Relaxed crystal structures

Zn3InSi (I4mm), relaxed in r2SCAN:
{"group": "I4mm", "cell": {"a": 3.977, "c": 11.164}, "sites": [["Zn", "2a", 0, 0, 0], ["Zn", "4b", 0, 0.5, 0.1508], ["In", "2a", 0, 0, 0.411], ["Si", "2a", 0, 0, 0.7842]]}

Zn3InSi (Amm2), relaxed in r2SCAN:
{"group": "Amm2", "cell": {"a": 3.847, "b": 3.864, "c": 193.73}, "sites": [["Si", "2a", 0, 0, 0], ["Si", "2b", 0.5, 0, 0.0069], ["Si", "2b", 0.5, 0, 0.514], ["Si", "2a", 0, 0, 0.521], ["Si", "2a", 0, 0, 0.028], ["Si", "2b", 0.5, 0, 0.0351], ["Si", "2b", 0.5, 0, 0.5421], ["Si", "2a", 0, 0, 0.5491], ["Si", "2a", 0, 0, 0.0561], ["Si", "2b", 0.5, 0, 0.0631], ["Si", "2b", 0.5, 0, 0.5701], ["Si", "2a", 0, 0, 0.5772], ["Si", "2a", 0, 0, 0.0842], ["Si", "2b", 0.5, 0, 0.0912], ["Si", "2b", 0.5, 0, 0.5982], ["Si", "2a", 0, 0, 0.6055], ["Zn", "2a", 0, 0, 0.1136], ["Zn", "2b", 0.5, 0, 0.6151], ["Zn", "2b", 0.5, 0, 0.1241], ["Zn", "2a", 0, 0, 0.6248], ["Zn", "2a", 0, 0, 0.1345], ["Zn", "2b", 0.5, 0, 0.6343], ["Zn", "2b", 0.5, 0, 0.1444], ["Zn", "2a", 0, 0, 0.6442], ["Zn", "2a", 0, 0, 0.1542], ["Zn", "2b", 0.5, 0, 0.6543], ["Zn", "2b", 0.5, 0, 0.1642], ["Zn", "2a", 0, 0, 0.6642], ["Zn", "2a", 0, 0, 0.1742], ["Zn", "2b", 0.5, 0, 0.6742], ["Zn", "2b", 0.5, 0, 0.1841], ["Zn", "2a", 0, 0, 0.6842], ["Zn", "2a", 0, 0, 0.1941], ["Zn", "2b", 0.5, 0, 0.6941], ["Zn", "2b", 0.5, 0, 0.2041], ["Zn", "2a", 0, 0, 0.704], ["Zn", "2a", 0, 0, 0.214], ["Zn", "2b", 0.5, 0, 0.714], ["Zn", "2b", 0.5, 0, 0.224], ["Zn", "2a", 0, 0, 0.724], ["Zn", "2a", 0, 0, 0.2339], ["Zn", "2b", 0.5, 0, 0.7339], ["Zn", "2b", 0.5, 0, 0.2439], ["Zn", "2a", 0, 0, 0.7439], ["Zn", "2a", 0, 0, 0.2539], ["Zn", "2b", 0.5, 0, 0.7538], ["Zn", "2b", 0.5, 0, 0.2638], ["Zn", "2a", 0, 0, 0.7638], ["Zn", "2a", 0, 0, 0.2737], ["Zn", "2b", 0.5, 0, 0.7737], ["Zn", "2b", 0.5, 0, 0.2837], ["Zn", "2a", 0, 0, 0.7837], ["Zn", "2a", 0, 0, 0.2937], ["Zn", "2b", 0.5, 0, 0.7937], ["Zn", "2b", 0.5, 0, 0.3036], ["Zn", "2a", 0, 0, 0.8037], ["Zn", "2a", 0, 0, 0.3136], ["Zn", "2b", 0.5, 0, 0.8136], ["Zn", "2b", 0.5, 0, 0.3235], ["Zn", "2a", 0, 0, 0.8235], ["Zn", "2a", 0, 0, 0.3335], ["Zn", "2b", 0.5, 0, 0.8332], ["Zn", "2b", 0.5, 0, 0.3431], ["Zn", "2a", 0, 0, 0.8431], ["In", "2b", 0.5, 0, 0.8542], ["In", "2a", 0, 0, 0.363], ["In", "2b", 0.5, 0, 0.8721], ["In", "2a", 0, 0, 0.3812], ["In", "2b", 0.5, 0, 0.8904], ["In", "2a", 0, 0, 0.3996], ["In", "2b", 0.5, 0, 0.9089], ["In", "2a", 0, 0, 0.4181], ["In", "2b", 0.5, 0, 0.9271], ["In", "2a", 0, 0, 0.4363], ["In", "2b", 0.5, 0, 0.9454], ["In", "2a", 0, 0, 0.4546], ["In", "2b", 0.5, 0, 0.964], ["In", "2a", 0, 0, 0.4732], ["In", "2b", 0.5, 0, 0.9822], ["In", "2a", 0, 0, 0.4906]]}

Zn3InSi (P3), relaxed in r2SCAN:
{"group": "P3", "cell": {"a": 6.759, "c": 27.854}, "sites": [["Si", "3d", 0.3321, 0.0016, 0], ["Si", "3d", 0.6628, -0.0013, 0.0298], ["Si", "3d", 0.6632, -0.0016, 0.115], ["Si", "1a", 0, 0, 0.1378], ["Si", "1b", "1/3", "2/3", 0.1464], ["Si", "1c", "2/3", "1/3", 0.1446], ["Zn", "1a", 0, 0, 0.2243], ["Zn", "3d", 0.4276, 0.1445, 0.2345], ["Zn", "3d", 0.5729, 0.8541, 0.2354], ["Zn", "1b", "1/3", "2/3", 0.3221], ["Zn", "3d", 0.7623, 0.8094, 0.3318], ["Zn", "3d", 0.905, 0.524, 0.3231], ["Zn", "1a", 0, 0, 0.4207], ["Zn", "3d", 0.4299, 0.1436, 0.42], ["Zn", "3d", 0.5703, 0.8567, 0.4206], ["Zn", "1b", "1/3", "2/3", 0.5127], ["Zn", "3d", 0.7614, 0.8084, 0.511], ["Zn", "3d", 0.9039, 0.5229, 0.513], ["Zn", "1a", 0, 0, 0.5957], ["Zn", "3d", 0.4288, 0.1428, 0.6087], ["Zn", "3d", 0.5718, 0.8575, 0.6022], ["In", "1c", "2/3", "1/3", 0.7138], ["In", "3d", 0.116, 0.3103, 0.7026], ["In", "1b", "1/3", "2/3", 0.7845], ["In", "3d", 0.8731, 0.6761, 0.8073], ["In", "1a", 0, 0, 0.9186], ["In", "3d", 0.413, 0.9582, 0.8942], ["Zn", "1c", "2/3", "1/3", 0.9504]]}

Zn3InSi (Cmcm), relaxed in r2SCAN:
{"group": "Cmcm", "cell": {"a": 3.846, "b": 193.834, "c": 3.868}, "sites": [["Si", "4c", 0, 0.0035, 0.25], ["Si", "4c", 0, 0.5105, 0.25], ["Si", "4c", 0, 0.4825, 0.25], ["Si", "4c", 0, 0.9755, 0.25], ["Si", "4c", 0, 0.0315, 0.25], ["Si", "4c", 0, 0.5386, 0.25], ["Si", "4c", 0, 0.4544, 0.25], ["Si", "4c", 0, 0.9471, 0.25], ["Zn", "4c", 0, 0.061, 0.25], ["Zn", "4c", 0, 0.4376, 0.25], ["Zn", "4c", 0, 0.5714, 0.25], ["Zn", "4c", 0, 0.9279, 0.25], ["Zn", "4c", 0, 0.0818, 0.25], ["Zn", "4c", 0, 0.4184, 0.25], ["Zn", "4c", 0, 0.5916, 0.25], ["Zn", "4c", 0, 0.9085, 0.25], ["Zn", "4c", 0, 0.1014, 0.25], ["Zn", "4c", 0, 0.3985, 0.25], ["Zn", "4c", 0, 0.6114, 0.25], ["Zn", "4c", 0, 0.8886, 0.25], ["Zn", "4c", 0, 0.1213, 0.25], ["Zn", "4c", 0, 0.3787, 0.25], ["Zn", "4c", 0, 0.6312, 0.25], ["Zn", "4c", 0, 0.8687, 0.25], ["Zn", "4c", 0, 0.1412, 0.25], ["Zn", "4c", 0, 0.3589, 0.25], ["Zn", "4c", 0, 0.651, 0.25], ["Zn", "4c", 0, 0.849, 0.25], ["Zn", "4c", 0, 0.1607, 0.25], ["Zn", "4c", 0, 0.3391, 0.25], ["Zn", "4c", 0, 0.6705, 0.25], ["Zn", "4c", 0, 0.8295, 0.25], ["In", "4c", 0, 0.1816, 0.25], ["In", "4c", 0, 0.3096, 0.25], ["In", "4c", 0, 0.1995, 0.25], ["In", "4c", 0, 0.2913, 0.25], ["In", "4c", 0, 0.2178, 0.25], ["In", "4c", 0, 0.2729, 0.25], ["In", "4c", 0, 0.2363, 0.25], ["In", "4c", 0, 0.2546, 0.25]]}

Zn3InSi (Pm), relaxed in r2SCAN:
{"group": "Pm", "cell": {"a": 5.482, "b": 3.844, "c": 68.674, "beta": 91.25}, "sites": [["Si", "1a", -0.2435, 0, 0.0001], ["Si", "1b", 0, 0.5, 0], ["Si", "1b", 0.2617, 0.5, 0.0274], ["Si", "1a", 0.507, 0, 0.0274], ["Si", "1a", -0.2323, 0, 0.0552], ["Si", "1b", 0.0167, 0.5, 0.0553], ["Si", "1b", 0.2749, 0.5, 0.0832], ["Si", "1a", 0.5246, 0, 0.0831], ["Si", "1a", -0.2172, 0, 0.1111], ["Si", "1b", 0.0325, 0.5, 0.1113], ["Si", "1b", 0.2906, 0.5, 0.1393], ["Si", "1a", 0.5395, 0, 0.139], ["Si", "1a", -0.1965, 0, 0.1664], ["Si", "1b", 0.0495, 0.5, 0.1675], ["Si", "1b", 0.3042, 0.5, 0.1953], ["Si", "1a", 0.5665, 0, 0.1946], ["Zn", "1a", 0.7993, 0, 0.2246], ["Zn", "1a", 0.2738, 0, 0.2225], ["Zn", "1b", 0.0645, 0.5, 0.2413], ["Zn", "1b", 0.5778, 0.5, 0.2445], ["Zn", "1a", 0.8406, 0, 0.264], ["Zn", "1a", 0.3397, 0, 0.2619], ["Zn", "1b", 0.1024, 0.5, 0.2816], ["Zn", "1b", 0.6026, 0.5, 0.2834], ["Zn", "1a", 0.8578, 0, 0.3029], ["Zn", "1a", 0.357, 0, 0.3018], ["Zn", "1b", 0.1167, 0.5, 0.3214], ["Zn", "1b", 0.6168, 0.5, 0.3223], ["Zn", "1a", 0.8734, 0, 0.3419], ["Zn", "1a", 0.3732, 0, 0.3414], ["Zn", "1b", 0.1284, 0.5, 0.3611], ["Zn", "1b", 0.6288, 0.5, 0.3616], ["Zn", "1a", 0.8845, 0, 0.381], ["Zn", "1a", 0.3844, 0, 0.3808], ["Zn", "1b", 0.1404, 0.5, 0.4005], ["Zn", "1b", 0.6406, 0.5, 0.4008], ["Zn", "1a", 0.8957, 0, 0.4205], ["Zn", "1a", 0.3954, 0, 0.4203], ["Zn", "1b", 0.1512, 0.5, 0.4401], ["Zn", "1b", 0.6509, 0.5, 0.4402], ["Zn", "1a", 0.907, 0, 0.46], ["Zn", "1a", 0.4067, 0, 0.4599], ["Zn", "1b", 0.1624, 0.5, 0.4797], ["Zn", "1b", 0.6621, 0.5, 0.4797], ["Zn", "1a", 0.9177, 0, 0.4994], ["Zn", "1a", 0.4174, 0, 0.4995], ["Zn", "1b", 0.1733, 0.5, 0.5192], ["Zn", "1b", 0.6733, 0.5, 0.5192], ["Zn", "1a", 0.9289, 0, 0.5388], ["Zn", "1a", 0.4286, 0, 0.539], ["Zn", "1b", 0.184, 0.5, 0.5586], ["Zn", "1b", 0.6842, 0.5, 0.5585], ["Zn", "1a", 0.94, 0, 0.5782], ["Zn", "1a", 0.4399, 0, 0.5783], ["Zn", "1b", 0.1959, 0.5, 0.5978], ["Zn", "1b", 0.6956, 0.5, 0.5978], ["Zn", "1a", 0.9516, 0, 0.6175], ["Zn", "1a", 0.4513, 0, 0.6179], ["Zn", "1b", 0.2072, 0.5, 0.637], ["Zn", "1b", 0.7072, 0.5, 0.6369], ["Zn", "1a", 0.9647, 0, 0.6571], ["Zn", "1a", 0.464, 0, 0.658], ["Zn", "1b", 0.221, 0.5, 0.6763], ["Zn", "1b", 0.721, 0.5, 0.6759], ["In", "1a", 0.4807, 0, 0.7039], ["In", "1b", 0.9783, 0.5, 0.7111], ["In", "1a", 1.1246, 0, 0.7447], ["In", "1b", 0.593, 0.5, 0.7438], ["In", "1a", 0.7385, 0, 0.7802], ["In", "1b", 1.2366, 0.5, 0.7818], ["In", "1a", 1.1109, 0, 0.818], ["In", "1b", 0.6189, 0.5, 0.8176], ["In", "1a", 0.5043, 0, 0.8545], ["In", "1b", 1.0077, 0.5, 0.8553], ["In", "1a", 0.8876, 0, 0.892], ["In", "1b", 0.4034, 0.5, 0.8919], ["In", "1a", 0.2619, 0, 0.9277], ["In", "1b", 0.7742, 0.5, 0.9306], ["In", "1a", 0.6039, 0, 0.9635], ["In", "1b", 0.1653, 0.5, 0.9641]]}

Zn3InSi (Pm), relaxed in r2SCAN:
{"group": "Pm", "cell": {"a": 3.874, "b": 3.834, "c": 97.333, "beta": 90.42}, "sites": [["Zn", "1a", 0, 0, 0], ["Zn", "1a", 0.0042, 0, 0.319], ["Zn", "1a", 0.0397, 0, 0.1791], ["Zn", "1a", 0.0744, 0, 0.0391], ["Zn", "1a", 0.1391, 0, 0.3589], ["Zn", "1a", 0.1691, 0, 0.219], ["Zn", "1a", 0.2094, 0, 0.0792], ["Zn", "1a", 0.2623, 0, 0.3988], ["Zn", "1a", 0.3038, 0, 0.259], ["Zn", "1a", 0.3405, 0, 0.1191], ["Zn", "1a", 0.3704, 0, 0.4376], ["Zn", "1a", 0.4372, 0, 0.299], ["Zn", "1a", 0.4746, 0, 0.1591], ["Zn", "1a", 0.4877, 0, 0.9803], ["Zn", "1a", 0.5256, 0, 0.0193], ["Zn", "1a", 0.5705, 0, 0.3389], ["Zn", "1a", 0.6033, 0, 0.199], ["Zn", "1a", 0.641, 0, 0.0592], ["Zn", "1a", 0.7013, 0, 0.3788], ["Zn", "1a", 0.7358, 0, 0.239], ["Zn", "1a", 0.7753, 0, 0.0992], ["Zn", "1a", 0.8381, 0, 0.4196], ["Zn", "1a", 0.871, 0, 0.279], ["Zn", "1a", 0.9068, 0, 0.1391], ["Zn", "1b", 0.0259, 0.5, 0.0193], ["Zn", "1b", 0.0741, 0.5, 0.3391], ["Zn", "1b", 0.1038, 0.5, 0.199], ["Zn", "1b", 0.1416, 0.5, 0.0592], ["Zn", "1b", 0.203, 0.5, 0.379], ["Zn", "1b", 0.2372, 0.5, 0.2391], ["Zn", "1b", 0.2754, 0.5, 0.0992], ["Zn", "1b", 0.3129, 0.5, 0.418], ["Zn", "1b", 0.3707, 0.5, 0.279], ["Zn", "1b", 0.4067, 0.5, 0.1391], ["Zn", "1b", 0.4981, 0.5, 0.9995], ["Zn", "1b", 0.5032, 0.5, 0.3189], ["Zn", "1b", 0.5398, 0.5, 0.1791], ["Zn", "1b", 0.5751, 0.5, 0.0392], ["Zn", "1b", 0.6406, 0.5, 0.359], ["Zn", "1b", 0.6693, 0.5, 0.219], ["Zn", "1b", 0.7096, 0.5, 0.0792], ["Zn", "1b", 0.7623, 0.5, 0.3987], ["Zn", "1b", 0.8031, 0.5, 0.259], ["Zn", "1b", 0.8405, 0.5, 0.1191], ["Zn", "1b", 0.8993, 0.5, 0.4406], ["Zn", "1b", 0.9357, 0.5, 0.2989], ["Zn", "1b", 0.9736, 0.5, 0.1591], ["Zn", "1b", 0.9881, 0.5, 0.9804], ["In", "1a", 0.9627, 0, 0.7019], ["In", "1a", 0.9654, 0, 0.7382], ["In", "1a", 0.9714, 0, 0.7757], ["In", "1a", 0.9771, 0, 0.8121], ["In", "1a", 0.9819, 0, 0.8487], ["In", "1a", 0.9852, 0, 0.8857], ["In", "1a", 0.9845, 0, 0.9583], ["In", "1a", 0.9862, 0, 0.9223], ["In", "1b", 0.4616, 0.5, 0.6852], ["In", "1b", 0.4635, 0.5, 0.72], ["In", "1b", 0.4682, 0.5, 0.7571], ["In", "1b", 0.4744, 0.5, 0.7939], ["In", "1b", 0.4795, 0.5, 0.8304], ["In", "1b", 0.4837, 0.5, 0.8672], ["In", "1b", 0.4864, 0.5, 0.9041], ["In", "1b", 0.486, 0.5, 0.9406], ["Si", "1a", 0.4215, 0, 0.4711], ["Si", "1a", 0.433, 0, 0.527], ["Si", "1a", 0.4433, 0, 0.5829], ["Si", "1a", 0.4535, 0, 0.6387], ["Si", "1a", 0.9246, 0, 0.485], ["Si", "1a", 0.9356, 0, 0.5409], ["Si", "1a", 0.9458, 0, 0.5968], ["Si", "1a", 0.9561, 0, 0.6528], ["Si", "1b", 0.4118, 0.5, 0.4565], ["Si", "1b", 0.4303, 0.5, 0.5129], ["Si", "1b", 0.4407, 0.5, 0.5688], ["Si", "1b", 0.4509, 0.5, 0.6247], ["Si", "1b", 0.9277, 0.5, 0.499], ["Si", "1b", 0.9382, 0.5, 0.5549], ["Si", "1b", 0.9484, 0.5, 0.6108], ["Si", "1b", 0.9584, 0.5, 0.6666]]}

Zn3InSi (P4/mmm), relaxed in r2SCAN:
{"group": "P4/mmm", "cell": {"a": 3.978, "c": 11.228}, "sites": [["In", "1a", 0, 0, 0], ["In", "1d", 0.5, 0.5, 0.5], ["Zn", "4i", 0, 0.5, 0.2569], ["Si", "2g", 0, 0, 0.3938], ["Zn", "2h", 0.5, 0.5, 0.109]]}

Zn3InSi (Amm2), no spin, relaxed in r2SCAN:
{"group": "Amm2", "cell": {"a": 3.826, "b": 3.865, "c": 97.906}, "sites": [["Si", "2a", 0, 0, 0], ["Si", "2b", 0.5, 0, 0.0138], ["Si", "2b", 0.5, 0, 0.5278], ["Si", "2a", 0, 0, 0.5417], ["Si", "2a", 0, 0, 0.0556], ["Si", "2b", 0.5, 0, 0.0695], ["Si", "2b", 0.5, 0, 0.5834], ["Si", "2a", 0, 0, 0.598], ["Zn", "2a", 0, 0, 0.114], ["Zn", "2b", 0.5, 0, 0.6169], ["Zn", "2b", 0.5, 0, 0.1348], ["Zn", "2a", 0, 0, 0.6362], ["Zn", "2a", 0, 0, 0.1554], ["Zn", "2b", 0.5, 0, 0.6551], ["Zn", "2b", 0.5, 0, 0.175], ["Zn", "2a", 0, 0, 0.6747], ["Zn", "2a", 0, 0, 0.1945], ["Zn", "2b", 0.5, 0, 0.6946], ["Zn", "2b", 0.5, 0, 0.2144], ["Zn", "2a", 0, 0, 0.7143], ["Zn", "2a", 0, 0, 0.2341], ["Zn", "2b", 0.5, 0, 0.7342], ["Zn", "2b", 0.5, 0, 0.2539], ["Zn", "2a", 0, 0, 0.754], ["Zn", "2a", 0, 0, 0.2737], ["Zn", "2b", 0.5, 0, 0.7736], ["Zn", "2b", 0.5, 0, 0.2933], ["Zn", "2a", 0, 0, 0.7933], ["Zn", "2a", 0, 0, 0.313], ["Zn", "2b", 0.5, 0, 0.8126], ["Zn", "2b", 0.5, 0, 0.3323], ["Zn", "2a", 0, 0, 0.8322], ["In", "2b", 0.5, 0, 0.8543], ["In", "2a", 0, 0, 0.3722], ["In", "2b", 0.5, 0, 0.8903], ["In", "2a", 0, 0, 0.4086], ["In", "2b", 0.5, 0, 0.9274], ["In", "2a", 0, 0, 0.4459], ["In", "2b", 0.5, 0, 0.9641], ["In", "2a", 0, 0, 0.4813]]}

Zn3InSi (P-1), relaxed in r2SCAN:
{"group": "P-1", "cell": {"a": 6.412, "b": 6.401, "c": 16.031, "alpha": 93.56, "beta": 93.93, "gamma": 120.02}, "sites": [["Zn", "2i", 0.0652, 0.177, 0.3745], ["Zn", "2i", 0.1168, 0.2235, 0.5431], ["Zn", "2i", 0.1757, 0.2542, 0.7086], ["Zn", "2i", 0.2391, 0.8473, 0.3745], ["Zn", "2i", 0.3049, 0.9062, 0.543], ["Zn", "2i", 0.4318, 0.649, 0.6254], ["Zn", "2i", 0.3534, 0.5355, 0.2914], ["Zn", "2i", 0.3788, 0.5877, 0.4567], ["Zn", "2i", 0.387, -0.0142, 0.709], ["In", "2i", 0.0178, 0.8517, 0.8097], ["In", "2i", 0.1473, 0.7338, 0.1903], ["In", "2i", 0.4409, 0.6852, 0.8161], ["Si", "2i", 0.1496, 0.9837, 0.9701], ["Si", "2i", 0.1699, 0.6764, 0.0294], ["Si", "2i", 0.494, 0.667, 0.981]]}

Zn3In (P-3), no spin, relaxed in r2SCAN:
{"group": "P-3", "cell": {"a": 6.285, "c": 12.77}, "sites": [["Zn", "6g", 0.1118, 0.714, 0.5529], ["Zn", "6g", 0.3927, 0.1147, 0.6606], ["Zn", "6g", 0.1133, 0.6963, 0.7617], ["In", "6g", 0.904, 0.2493, 0.9031]]}

Zn3InSi (P-3), no spin, relaxed in r2SCAN:
{"group": "P-3", "cell": {"a": 6.408, "c": 31.61}, "sites": [["Si", "2c", 0, 0, 0.0369], ["Si", "2d", "1/3", "2/3", 0.0331], ["Si", "2d", "1/3", "2/3", 0.9581], ["Si", "6g", 0.0107, 0.6727, 0.064], ["In", "6g", 0.0854, 0.7523, 0.1452], ["Zn", "6g", 0.8949, 0.3174, 0.1969], ["Zn", "6g", 0.6121, 0.8907, 0.2385], ["Zn", "6g", 0.8933, 0.2879, 0.2804], ["Zn", "6g", 0.1081, 0.7098, 0.3232], ["Zn", "6g", 0.3899, 0.1136, 0.3657], ["Zn", "6g", 0.1144, 0.6937, 0.4062], ["In", "6g", 0.9012, 0.2467, 0.4615]]}
